Relaxed structures from a DFT study of CeO2 (Fm-3m); fluorite-type structure, in tension along [110]

They can include metastable forms, forms that only their symmetry keeps from distorting, and reference structures, such as a clean host or a free molecule. Many lattices were held, and may come from another functional.

The crystal (CeO2), relaxed in r2SCAN with its tensile strain held at 1% and its other strains free:
{"group": "Immm", "cell": {"a": 3.825, "b": 3.885, "c": 5.434}, "sites": [["Ce", "2a", 0, 0, 0], ["O", "4j", 0, 0.5, 0.2497]]}

The crystal (CeO2), relaxed in r2SCAN with its tensile strain held at 2.5% and its other strains free:
{"group": "Immm", "cell": {"a": 3.795, "b": 3.943, "c": 5.424}, "sites": [["Ce", "2a", 0, 0, 0], ["O", "4j", 0, 0.5, 0.2493]]}

The crystal (CeO2), relaxed in r2SCAN with its tensile strain held at 5% and its other strains free:
{"group": "Immm", "cell": {"a": 3.748, "b": 4.039, "c": 5.409}, "sites": [["Ce", "2a", 0, 0, 0], ["O", "4j", 0, 0.5, 0.2489]]}

The crystal (CeO2), relaxed in r2SCAN with its tensile strain held at 7.5% and its other strains free:
{"group": "Immm", "cell": {"a": 3.709, "b": 4.135, "c": 5.396}, "sites": [["Ce", "2a", 0, 0, 0], ["O", "4j", 0, 0.5, 0.2487]]}

The crystal (CeO2), relaxed in r2SCAN with its tensile strain held at 10% and its other strains free:
{"group": "Immm", "cell": {"a": 3.673, "b": 4.231, "c": 5.386}, "sites": [["Ce", "2a", 0, 0, 0], ["O", "4j", 0, 0.5, 0.2486]]}

The crystal (CeO2), relaxed in r2SCAN with its tensile strain held at 12.5% and its other strains free:
{"group": "Immm", "cell": {"a": 3.643, "b": 4.327, "c": 5.376}, "sites": [["Ce", "2a", 0, 0, 0], ["O", "4j", 0, 0.5, 0.2488]]}

The crystal (CeO2), relaxed in r2SCAN with its tensile strain held at 15% and its other strains free:
{"group": "Immm", "cell": {"a": 3.616, "b": 4.424, "c": 5.37}, "sites": [["Ce", "2a", 0, 0, 0], ["O", "4j", 0, 0.5, 0.2489]]}

The crystal (CeO2), relaxed in r2SCAN with its tensile strain held at 17.5% and its other strains free:
{"group": "Immm", "cell": {"a": 3.594, "b": 4.52, "c": 5.364}, "sites": [["Ce", "2a", 0, 0, 0], ["O", "4j", 0, 0.5, 0.2495]]}

The crystal (CeO2), relaxed in r2SCAN with its tensile strain held at 20% and its other strains free:
{"group": "Immm", "cell": {"a": 3.573, "b": 4.616, "c": 5.363}, "sites": [["Ce", "2a", 0, 0, 0], ["O", "4j", 0, 0.5, 0.2498]]}

The crystal (CeO2), relaxed in r2SCAN with its tensile strain held at 22.5% and its other strains free:
{"group": "Immm", "cell": {"a": 3.557, "b": 4.712, "c": 5.361}, "sites": [["Ce", "2a", 0, 0, 0], ["O", "4j", 0, 0.5, 0.2506]]}

The crystal (CeO2), relaxed in r2SCAN with its tensile strain held at 25% and its other strains free:
{"group": "Immm", "cell": {"a": 3.542, "b": 4.808, "c": 5.366}, "sites": [["Ce", "2a", 0, 0, 0], ["O", "4j", 0, 0.5, 0.2511]]}

The crystal (CeO2), relaxed in r2SCAN with its tensile strain held at 30% and its other strains free:
{"group": "Immm", "cell": {"a": 3.513, "b": 5.001, "c": 5.379}, "sites": [["Ce", "2a", 0, 0, 0], ["O", "4j", 0, 0.5, 0.2527]]}

The crystal (CeO2), relaxed in r2SCAN with its tensile strain held at 32.5% and its other strains free:
{"group": "Immm", "cell": {"a": 3.503, "b": 5.097, "c": 5.387}, "sites": [["Ce", "2a", 0, 0, 0], ["O", "4j", 0, 0.5, 0.2536]]}

The crystal (CeO2), relaxed in r2SCAN with its tensile strain held at 35% and its other strains free:
{"group": "Immm", "cell": {"a": 3.493, "b": 5.193, "c": 5.398}, "sites": [["Ce", "2a", 0, 0, 0], ["O", "4j", 0, 0.5, 0.2545]]}

The crystal (CeO2), relaxed in r2SCAN with its tensile strain held at 27.5% and its other strains free:
{"group": "Immm", "cell": {"a": 3.526, "b": 4.904, "c": 5.371}, "sites": [["Ce", "2a", 0, 0, 0], ["O", "4j", 0, 0.5, 0.2519]]}

The crystal (CeO2), relaxed in PBEsol with its tensile strain held at 1% and its other strains free:
{"group": "Immm", "cell": {"a": 3.799, "b": 3.857, "c": 5.394}, "sites": [["Ce", "2a", 0, 0, 0], ["O", "4j", 0, 0.5, 0.2496]]}

The crystal (CeO2), relaxed in PBEsol with its tensile strain held at 2.5% and its other strains free:
{"group": "Immm", "cell": {"a": 3.77, "b": 3.914, "c": 5.382}, "sites": [["Ce", "2a", 0, 0, 0], ["O", "4j", 0, 0.5, 0.249]]}

The crystal (CeO2), relaxed in PBEsol with its tensile strain held at 5% and its other strains free:
{"group": "Immm", "cell": {"a": 3.726, "b": 4.01, "c": 5.366}, "sites": [["Ce", "2a", 0, 0, 0], ["O", "4j", 0, 0.5, 0.2484]]}

The crystal (CeO2), relaxed in PBEsol with its tensile strain held at 7.5% and its other strains free:
{"group": "Immm", "cell": {"a": 3.687, "b": 4.105, "c": 5.351}, "sites": [["Ce", "2a", 0, 0, 0], ["O", "4j", 0, 0.5, 0.248]]}

The crystal (CeO2), relaxed in PBEsol with its tensile strain held at 10% and its other strains free:
{"group": "Immm", "cell": {"a": 3.656, "b": 4.201, "c": 5.337}, "sites": [["Ce", "2a", 0, 0, 0], ["O", "4j", 0, 0.5, 0.2477]]}

The crystal (CeO2), relaxed in PBEsol with its tensile strain held at 12.5% and its other strains free:
{"group": "Immm", "cell": {"a": 3.624, "b": 4.296, "c": 5.328}, "sites": [["Ce", "2a", 0, 0, 0], ["O", "4j", 0, 0.5, 0.2477]]}

The crystal (CeO2), relaxed in PBEsol with its tensile strain held at 15% and its other strains free:
{"group": "Immm", "cell": {"a": 3.6, "b": 4.392, "c": 5.318}, "sites": [["Ce", "2a", 0, 0, 0], ["O", "4j", 0, 0.5, 0.2478]]}

The crystal (CeO2), relaxed in PBEsol with its tensile strain held at 17.5% and its other strains free:
{"group": "Immm", "cell": {"a": 3.578, "b": 4.487, "c": 5.312}, "sites": [["Ce", "2a", 0, 0, 0], ["O", "4j", 0, 0.5, 0.2481]]}

The crystal (CeO2), relaxed in PBEsol with its tensile strain held at 20% and its other strains free:
{"group": "Immm", "cell": {"a": 3.56, "b": 4.583, "c": 5.308}, "sites": [["Ce", "2a", 0, 0, 0], ["O", "4j", 0, 0.5, 0.2486]]}

The crystal (CeO2), relaxed in PBEsol with its tensile strain held at 22.5% and its other strains free:
{"group": "Immm", "cell": {"a": 3.541, "b": 4.678, "c": 5.309}, "sites": [["Ce", "2a", 0, 0, 0], ["O", "4j", 0, 0.5, 0.2491]]}

The crystal (CeO2), relaxed in PBEsol with its tensile strain held at 25% and its other strains free:
{"group": "Immm", "cell": {"a": 3.526, "b": 4.774, "c": 5.309}, "sites": [["Ce", "2a", 0, 0, 0], ["O", "4j", 0, 0.5, 0.2499]]}

The crystal (CeO2), relaxed in PBEsol with its tensile strain held at 30% and its other strains free:
{"group": "Immm", "cell": {"a": 3.499, "b": 4.965, "c": 5.322}, "sites": [["Ce", "2a", 0, 0, 0], ["O", "4j", 0, 0.5, 0.2512]]}

The crystal (CeO2), relaxed in PBEsol with its tensile strain held at 32.5% and its other strains free:
{"group": "Immm", "cell": {"a": 3.489, "b": 5.06, "c": 5.328}, "sites": [["Ce", "2a", 0, 0, 0], ["O", "4j", 0, 0.5, 0.2524]]}

The crystal (CeO2), relaxed in PBEsol with its tensile strain held at 27.5% and its other strains free:
{"group": "Immm", "cell": {"a": 3.512, "b": 4.869, "c": 5.314}, "sites": [["Ce", "2a", 0, 0, 0], ["O", "4j", 0, 0.5, 0.2505]]}

The crystal (CeO2), relaxed in RPBE with its tensile strain held at 1% and its other strains free:
{"group": "Immm", "cell": {"a": 3.871, "b": 3.934, "c": 5.503}, "sites": [["Ce", "2a", 0, 0, 0], ["O", "4j", 0, 0.5, 0.2499]]}

The crystal (CeO2), relaxed in RPBE with its tensile strain held at 2.5% and its other strains free:
{"group": "Immm", "cell": {"a": 3.838, "b": 3.993, "c": 5.496}, "sites": [["Ce", "2a", 0, 0, 0], ["O", "4j", 0, 0.5, 0.2499]]}

The crystal (CeO2), relaxed in RPBE with its tensile strain held at 5% and its other strains free:
{"group": "Immm", "cell": {"a": 3.788, "b": 4.09, "c": 5.486}, "sites": [["Ce", "2a", 0, 0, 0], ["O", "4j", 0, 0.5, 0.25]]}

The crystal (CeO2), relaxed in RPBE with its tensile strain held at 7.5% and its other strains free:
{"group": "Immm", "cell": {"a": 3.745, "b": 4.187, "c": 5.478}, "sites": [["Ce", "2a", 0, 0, 0], ["O", "4j", 0, 0.5, 0.2502]]}

The crystal (CeO2), relaxed in RPBE with its tensile strain held at 10% and its other strains free:
{"group": "Immm", "cell": {"a": 3.708, "b": 4.285, "c": 5.473}, "sites": [["Ce", "2a", 0, 0, 0], ["O", "4j", 0, 0.5, 0.2507]]}

The crystal (CeO2), relaxed in RPBE with its tensile strain held at 12.5% and its other strains free:
{"group": "Immm", "cell": {"a": 3.676, "b": 4.382, "c": 5.47}, "sites": [["Ce", "2a", 0, 0, 0], ["O", "4j", 0, 0.5, 0.2512]]}

The crystal (CeO2), relaxed in RPBE with its tensile strain held at 15% and its other strains free:
{"group": "Immm", "cell": {"a": 3.649, "b": 4.48, "c": 5.471}, "sites": [["Ce", "2a", 0, 0, 0], ["O", "4j", 0, 0.5, 0.2518]]}

The crystal (CeO2), relaxed in RPBE with its tensile strain held at 17.5% and its other strains free:
{"group": "Immm", "cell": {"a": 3.624, "b": 4.577, "c": 5.472}, "sites": [["Ce", "2a", 0, 0, 0], ["O", "4j", 0, 0.5, 0.2528]]}

The crystal (CeO2), relaxed in RPBE with its tensile strain held at 20% and its other strains free:
{"group": "Immm", "cell": {"a": 3.602, "b": 4.674, "c": 5.48}, "sites": [["Ce", "2a", 0, 0, 0], ["O", "4j", 0, 0.5, 0.2536]]}

The crystal (CeO2), relaxed in RPBE with its tensile strain held at 22.5% and its other strains free:
{"group": "Immm", "cell": {"a": 3.583, "b": 4.772, "c": 5.49}, "sites": [["Ce", "2a", 0, 0, 0], ["O", "4j", 0, 0.5, 0.2546]]}

The crystal (CeO2), relaxed in RPBE with its tensile strain held at 27.5% and its other strains free:
{"group": "Immm", "cell": {"a": 3.553, "b": 4.967, "c": 5.517}, "sites": [["Ce", "2a", 0, 0, 0], ["O", "4j", 0, 0.5, 0.2568]]}

The crystal (CeO2), relaxed in RPBE with its tensile strain held at 30% and its other strains free:
{"group": "Immm", "cell": {"a": 3.539, "b": 5.064, "c": 5.534}, "sites": [["Ce", "2a", 0, 0, 0], ["O", "4j", 0, 0.5, 0.2582]]}

The crystal (CeO2), relaxed in RPBE with its tensile strain held at 25% and its other strains free:
{"group": "Immm", "cell": {"a": 3.567, "b": 4.869, "c": 5.502}, "sites": [["Ce", "2a", 0, 0, 0], ["O", "4j", 0, 0.5, 0.2557]]}
